Relaxed structures: I41/amd TiO2(101) on Cmc21 Zn2PN3(100)

3 cells of TiO2(101) on 2 of Zn2PN3(100), with [1-3-1] along [01-1]; the film is strained by −3.9% and −4.2% in the plane and +4.4% along its normal. The learned potential PET-MAD placed the film on the substrate, for up to three pairs of terminations. DFT then relaxed up to 6 Å on each side of the interface, with the rest of the substrate held and the rest of the film rigid, and the same atoms of each slab alone.

The interface (48 N, 72 O, 16 P, 36 Ti and 32 Zn atoms), relaxed in r2SCAN+rVV10:
204
Lattice="4.9199 5.4378 0 -4.9199 5.4378 0 0 0 53.76" pbc="T T F"
N -0.473 3.795 7.208
N -2.932 7.082 7.207
N 1.987 7.082 7.207
N -0.473 9.233 7.208
Zn 0.092 1.952 7.293
Zn -2.366 3.486 7.296
Zn 2.554 3.486 7.296
Zn 0.092 7.389 7.293
P -0.066 4.558 8.558
N -3.27 4.788 8.578
N 1.65 4.788 8.578
N -0.811 6.09 8.576
N 4.109 6.09 8.576
P -2.526 6.32 8.558
P 2.394 6.32 8.558
P -0.066 9.996 8.558
N -0.463 3.79 9.935
N -2.923 7.086 9.936
N 1.997 7.086 9.936
N -0.463 9.228 9.935
Zn 0.005 1.855 10.159
Zn -2.455 3.583 10.159
Zn 2.465 3.583 10.159
Zn 0.005 7.293 10.159
Zn -0.005 4.571 11.708
Zn -2.463 6.304 11.708
Zn 2.456 6.304 11.708
Zn -0.005 10.009 11.708
N -0.47 1.066 11.912
N -2.93 4.371 11.912
N 1.99 4.371 11.912
N -0.47 6.504 11.912
P -0.063 1.851 13.256
N 1.639 2.075 13.256
N -0.821 3.363 13.256
P -2.522 3.587 13.256
P 2.397 3.587 13.256
P -0.063 7.289 13.256
N 1.639 7.513 13.256
N -0.821 8.8 13.256
N -0.47 1.066 14.6
N -2.93 4.371 14.6
N 1.99 4.371 14.6
N -0.47 6.504 14.6
Zn -0.001 4.572 14.79
Zn -2.46 6.303 14.79
Zn 2.459 6.303 14.79
Zn -0.001 10.01 14.79
Zn -0.001 1.853 16.377
Zn -2.46 3.584 16.377
Zn 2.459 3.584 16.377
Zn -0.001 7.291 16.377
N -0.47 3.785 16.567
N -2.93 7.09 16.567
N 1.99 7.09 16.567
N -0.47 9.223 16.567
P -0.063 4.57 17.911
N -3.281 4.794 17.911
N 1.639 4.794 17.911
N -0.821 6.082 17.911
N 4.099 6.082 17.911
P -2.522 6.306 17.911
P 2.397 6.306 17.911
P -0.063 10.008 17.911
N -0.463 3.775 19.256
N -2.945 7.085 19.261
N 1.995 7.089 19.261
N -0.479 9.223 19.252
Zn -2.451 3.576 19.412
Zn 2.452 3.574 19.424
Zn -0.012 1.838 19.488
Zn 0.004 7.302 19.455
Zn 0.009 4.621 20.995
Zn -2.463 6.314 21.047
Zn -0.003 10.017 21.003
N -2.938 4.37 21.135
Zn 2.428 6.33 21.063
N 2.003 4.379 21.166
N -0.468 6.546 21.235
N -0.503 1.07 21.34
P -0.07 1.966 22.606
N 1.619 2.123 22.575
N -0.847 3.452 22.559
P 2.396 3.641 22.557
P -2.578 3.69 22.561
P -0.06 7.291 22.626
N 1.645 7.566 22.622
N -0.816 8.822 22.585
N -3.032 4.573 23.791
N 2.035 4.434 23.869
Zn -0.028 10.201 23.876
Zn 0.081 4.588 23.953
N -0.432 6.486 23.957
N -0.504 1.308 24.082
Zn 2.378 6.34 24.131
Zn -2.367 6.367 24.124
O -3.119 7.098 25.846
Ti 0.024 1.806 25.942
O -0.236 3.75 25.956
O 1.842 5.901 26.061
O 1.756 8.787 26.101
O 4.521 5.301 26.324
O -0.455 7.243 26.643
Ti 0.169 5.479 26.7
Ti 0.123 8.992 26.815
O -1.35 1.87 27.42
O 3.117 3.642 27.549
O -1.668 5.339 27.508
Ti -2.127 3.56 27.604
Ti 2.902 5.504 27.58
Ti -2.215 7.22 27.656
O 1.013 1.766 28.317
O 1.019 5.306 28.296
O 0.994 9.111 28.394
O -1.771 3.543 29.601
O 3.16 5.513 29.559
O -1.75 7.195 29.559
Ti 1.362 1.776 30.164
Ti 1.399 5.399 30.246
O 0.955 7.213 30.318
Ti 1.404 9.03 30.305
O 0.99 3.598 30.382
O -3.938 5.398 30.41
O -0.399 1.783 31.196
O -0.402 5.403 31.177
O -0.43 9.031 31.169
Ti -0.814 3.592 31.325
Ti 4.106 5.405 31.325
Ti -0.814 7.217 31.325
O -2.596 3.581 31.972
O 2.324 5.394 31.972
O -2.596 7.207 31.972
O -0.431 3.604 33.237
O 4.489 5.417 33.237
O -0.431 7.229 33.237
Ti -2.213 3.594 33.873
Ti 2.707 5.407 33.873
Ti -2.213 7.22 33.873
O 2.326 3.594 34.066
O -2.594 5.406 34.066
O 2.326 7.219 34.066
O 0.913 1.78 34.818
O 0.913 5.406 34.818
O 0.913 9.031 34.818
Ti 0.53 3.592 34.998
Ti -4.39 5.405 34.998
Ti 0.53 7.217 34.998
O -1.251 3.581 35.644
O 3.669 5.394 35.644
O -1.251 7.207 35.644
O 0.913 3.604 36.91
O -4.007 5.417 36.91
O 0.913 7.229 36.91
Ti -0.869 3.594 37.545
Ti 4.051 5.407 37.545
Ti -0.869 7.22 37.545
O -1.25 1.781 37.738
O -1.25 5.406 37.738
O -1.25 9.031 37.738
O -2.663 3.593 38.491
O 2.257 5.406 38.491
O -2.663 7.218 38.491
Ti 1.874 3.592 38.67
Ti -3.046 5.405 38.67
Ti 1.874 7.217 38.67
O 0.093 3.581 39.317
O -4.827 5.394 39.317
O 0.093 7.207 39.317
O 2.257 3.604 40.582
O -2.663 5.417 40.582
O 2.257 7.229 40.582
Ti 0.475 3.594 41.218
Ti -4.445 5.407 41.218
Ti 0.475 7.22 41.218
O 0.094 1.781 41.411
O 0.094 5.406 41.411
O 0.094 9.031 41.411
O -1.318 3.595 42.181
O 3.602 5.408 42.181
O -1.318 7.22 42.181
Ti 3.173 3.594 42.297
Ti -1.747 5.407 42.297
Ti 3.173 7.22 42.297
O 1.441 3.592 42.962
O -3.479 5.405 42.962
O 1.441 7.217 42.962
O -1.331 1.78 44.238
O -1.331 5.405 44.238
O -1.331 9.03 44.238
O 1.305 1.779 44.946
O 1.305 5.404 44.946
O 1.305 9.029 44.946
Ti 1.761 3.591 45.002
Ti -3.159 5.404 45.002
Ti 1.761 7.216 45.002
Ti -0.503 1.78 45.849
Ti -0.503 5.405 45.849
Ti -0.503 9.031 45.849
O 0.043 3.593 46.145
O -4.876 5.406 46.145
O 0.043 7.218 46.145
O 2.77 3.593 46.562
O -2.15 5.406 46.562
O 2.77 7.218 46.562

The strained slab of I41/amd TiO2(101) alone (72 O and 36 Ti atoms), relaxed in r2SCAN+rVV10:
108
Lattice="4.9199 5.4378 0 -4.9199 5.4378 0 0 0 33.6" pbc="T T F"
O -3.101 3.592 6.505
O 1.819 5.405 6.505
O -3.101 7.218 6.505
O -0.369 3.591 6.945
O 4.551 5.404 6.945
O -0.368 7.217 6.945
Ti 0.184 1.778 7.223
Ti 0.184 5.404 7.223
Ti 0.184 9.029 7.223
Ti -2.089 3.592 8.068
O -1.647 5.404 8.126
Ti 2.83 5.404 8.068
Ti -2.089 7.217 8.068
O 3.272 7.217 8.126
O -1.647 9.03 8.127
O 1.006 1.777 8.833
O 1.006 5.402 8.833
O 1.006 9.028 8.834
O -1.764 3.593 10.122
O 3.156 5.405 10.122
O -1.764 7.219 10.122
Ti 1.417 1.777 10.784
O 0.966 3.59 10.848
O -3.954 5.402 10.848
Ti 1.417 5.402 10.785
O 0.966 7.215 10.848
Ti 1.417 9.027 10.785
O -0.384 1.778 11.743
O -0.384 5.404 11.743
O -0.384 9.029 11.743
Ti -0.809 3.59 11.848
Ti 4.111 5.403 11.848
Ti -0.809 7.215 11.848
O -2.59 3.58 12.495
O 2.33 5.392 12.495
O -2.59 7.205 12.495
O -0.425 3.602 13.76
O 4.495 5.415 13.76
O -0.425 7.228 13.76
Ti -2.207 3.593 14.396
Ti 2.712 5.405 14.396
Ti -2.207 7.218 14.396
O 2.332 3.592 14.589
O -2.588 5.404 14.589
O 2.332 7.217 14.589
O 0.919 1.779 15.342
O 0.919 5.404 15.342
O 0.919 9.029 15.342
Ti 0.536 3.59 15.521
Ti -4.384 5.403 15.521
Ti 0.536 7.215 15.521
O -1.245 3.58 16.168
O 3.675 5.392 16.168
O -1.245 7.205 16.168
O 0.919 3.602 17.433
O -4.001 5.415 17.433
O 0.919 7.228 17.433
Ti -0.863 3.593 18.069
Ti 4.057 5.405 18.069
Ti -0.863 7.218 18.069
O -1.244 1.779 18.262
O -1.244 5.404 18.262
O -1.244 9.03 18.262
O -2.657 3.591 19.014
O 2.263 5.404 19.014
O -2.657 7.217 19.014
Ti 1.88 3.59 19.193
Ti -3.04 5.403 19.193
Ti 1.88 7.215 19.193
O 0.099 3.579 19.84
O -4.821 5.392 19.84
O 0.099 7.205 19.84
O 2.263 3.602 21.106
O -2.657 5.415 21.106
O 2.263 7.228 21.106
Ti 0.481 3.593 21.741
Ti -4.439 5.405 21.741
Ti 0.481 7.218 21.741
O 0.1 1.779 21.934
O 0.1 5.404 21.934
O 0.1 9.03 21.934
O -1.313 3.593 22.705
O 3.607 5.406 22.705
O -1.313 7.219 22.705
Ti 3.179 3.593 22.821
Ti -1.741 5.405 22.821
Ti 3.179 7.218 22.821
O 1.447 3.59 23.485
O -3.473 5.403 23.485
O 1.447 7.216 23.485
O -1.325 1.778 24.761
O -1.325 5.403 24.761
O -1.325 9.029 24.761
O 1.311 1.777 25.47
Ti 1.767 3.589 25.525
Ti -3.153 5.402 25.525
O 1.311 5.402 25.47
Ti 1.767 7.215 25.525
O 1.311 9.027 25.47
Ti -0.497 1.778 26.373
Ti -0.497 5.404 26.373
Ti -0.497 9.029 26.373
O 0.049 3.591 26.669
O -4.871 5.404 26.669
O 0.049 7.216 26.669
O 2.776 3.591 27.086
O -2.144 5.404 27.086
O 2.776 7.216 27.086
